Relaxed structures from a DFT study of H2S adsorbed on bare amorphous HfO2

They can include metastable forms and reference structures, such as a clean host or a free molecule. Learned potentials proposed many of the starting structures, and made any amorphous part.

A slab (H8Hf28O59S), relaxed in r2SCAN+rVV10 with the first 49 atoms held:
96
Lattice="11.0452 0 0 -0.3012 10.8186 0 0 0 28" pbc="T T F"
H 3.936 6.808 5
O 4.146 7.473 5.655
H 0.503 1.544 6.021
H 2.618 3.776 6.006
O 1.034 0.885 6.479
O 1.971 3.436 6.627
H 6.892 8.544 6.691
O 1.544 9.102 6.869
O 9.528 8.735 7.066
Hf 3.057 7.979 7.209
H 4.377 10.627 7.22
O 2.018 6.307 7.3
O 4.565 9.685 7.311
O 6.901 8.257 7.61
Hf -0.088 9.996 7.559
O 10.165 4.413 7.75
Hf 2.333 1.742 7.914
O 4.261 1.958 7.916
Hf 1.026 4.792 7.981
H 6.879 6.044 7.958
O 9.872 0.572 8.287
O 6.962 5.309 8.578
O 7.571 2.533 8.751
Hf 8.725 8.243 8.782
O 1.72 0.124 8.932
Hf 5.617 9.168 9.042
O 1.548 3.061 9.13
Hf 8.717 4.309 9.109
O 3.958 7.954 9.117
Hf 5.618 2.347 9.356
O 9.403 6.454 9.389
O 10.53 9.066 9.431
O 5.564 0.263 9.567
Hf 8.797 1.012 9.78
O 7.66 9.826 9.836
O 0.983 5.385 9.872
O 5.046 4.194 9.951
O 6.887 7.56 9.973
O 9.74 2.813 10.215
Hf 6.206 5.764 10.69
O 1.466 8.172 10.661
Hf 0.733 10.249 10.7
Hf -0.152 6.857 10.828
Hf 0.517 3.438 10.92
O 7.726 4.499 10.956
O 4.279 2.079 11.061
O 6.846 1.814 11.203
Hf 3.387 7.977 11.179
O 5.192 9.052 11.168
O 9.934 0.158 11.287
O 4.137 6.123 11.341
O 0.965 1.489 11.351
O 2.822 10.206 11.505
Hf 5.112 0.279 11.635
O 10.297 5.046 11.592
Hf 7.384 8.722 11.747
Hf 3.973 3.949 11.751
O 9.421 8.075 11.855
O 2.008 4.146 12.195
O 6.754 6.898 12.415
Hf 7.417 3.099 12.641
O 6.672 10.435 12.578
O 5.723 4.439 12.653
O 0.479 9.888 12.76
O 0.498 6.828 12.89
Hf 10.723 1.021 12.998
O 10.955 3.108 13.21
O 3.065 8.15 13.251
O 8.741 1.65 13.401
O 4.473 0.248 13.527
O 3.752 2.975 13.646
Hf 10.342 5.116 13.571
O 8.365 4.692 13.696
Hf 10.251 8.566 13.802
O 7.94 8.666 13.943
Hf 2.325 10.197 13.892
O 1.527 1.213 14.009
Hf 1.857 3.247 14.128
O 6.274 2.467 14.162
Hf 7.568 6.528 14.197
Hf 1.991 6.808 14.287
Hf 7.647 10.767 14.27
O 9.688 10.446 14.45
O 3.438 5.419 14.621
O 9.575 6.769 14.62
Hf 5.069 4.243 14.818
O 0.887 4.998 14.791
O 1.036 8.482 14.923
Hf 4.985 1.151 15.294
O 6.295 5.743 15.38
O 3.313 0.036 15.683
O 6.643 0.14 15.691
O 4.669 2.904 16.204
H 2.401 1.291 16.434
H 0.58 2.052 16.723
S 1.838 2.536 16.789

A slab (H8Hf28O59S), relaxed in r2SCAN+rVV10 with the first 49 atoms held:
96
Lattice="11.0452 0 0 -0.3012 10.8186 0 0 0 28" pbc="T T F"
H 3.936 6.808 5
O 4.146 7.473 5.655
H 0.503 1.544 6.021
H 2.618 3.776 6.006
O 1.034 0.885 6.479
O 1.971 3.436 6.627
H 6.892 8.544 6.691
O 1.544 9.102 6.869
O 9.528 8.735 7.066
Hf 3.057 7.979 7.209
H 4.377 10.627 7.22
O 2.018 6.307 7.3
O 4.565 9.685 7.311
O 6.901 8.257 7.61
Hf -0.088 9.996 7.559
O 10.165 4.413 7.75
Hf 2.333 1.742 7.914
O 4.261 1.958 7.916
Hf 1.026 4.792 7.981
H 6.879 6.044 7.958
O 9.872 0.572 8.287
O 6.962 5.309 8.578
O 7.571 2.533 8.751
Hf 8.725 8.243 8.782
O 1.72 0.124 8.932
Hf 5.617 9.168 9.042
O 1.548 3.061 9.13
Hf 8.717 4.309 9.109
O 3.958 7.954 9.117
Hf 5.618 2.347 9.356
O 9.403 6.454 9.389
O 10.53 9.066 9.431
O 5.564 0.263 9.567
Hf 8.797 1.012 9.78
O 7.66 9.826 9.836
O 0.983 5.385 9.872
O 5.046 4.194 9.951
O 6.887 7.56 9.973
O 9.74 2.813 10.215
Hf 6.206 5.764 10.69
O 1.466 8.172 10.661
Hf 0.733 10.249 10.7
Hf -0.152 6.857 10.828
Hf 0.517 3.438 10.92
O 7.726 4.499 10.956
O 4.279 2.079 11.061
O 6.846 1.814 11.203
Hf 3.387 7.977 11.179
O 5.192 9.052 11.168
O 9.947 0.192 11.285
O 4.166 6.133 11.325
O 0.998 1.494 11.373
Hf 5.137 0.292 11.648
O 10.314 5.052 11.61
O 2.811 10.185 11.55
Hf 4.003 3.958 11.745
O 9.412 8.091 11.832
Hf 7.387 8.718 11.75
O 2.034 4.114 12.153
O 6.769 6.89 12.416
Hf 7.466 3.12 12.62
O 5.763 4.428 12.637
O 6.673 10.447 12.582
O 0.468 9.932 12.724
Hf 10.755 1.047 13.025
O 0.466 6.852 12.951
O -0.061 3.13 13.179
O 3.056 8.126 13.252
O 8.755 1.662 13.397
O 4.432 0.257 13.532
O 3.813 2.889 13.57
Hf 10.386 5.16 13.602
O 8.391 4.715 13.69
Hf 10.267 8.552 13.8
Hf 2.281 10.078 13.77
O 7.921 8.667 13.944
Hf 1.923 3.285 14.019
O 1.555 1.249 14.116
O 6.31 2.498 14.188
Hf 7.57 6.535 14.207
O 3.434 5.281 14.316
Hf 7.671 10.771 14.266
O 9.691 10.451 14.427
Hf 2.092 6.792 14.482
O 9.567 6.784 14.667
Hf 5.091 4.224 14.757
O 0.939 4.941 14.823
O 1.01 8.644 14.82
Hf 5.007 1.189 15.228
O 6.258 5.743 15.36
O 6.656 0.211 15.678
O 3.147 10.591 15.7
O 4.528 2.904 16.122
H 2.971 10.011 16.453
S 2.783 7.402 16.787
H 3.805 6.548 16.971
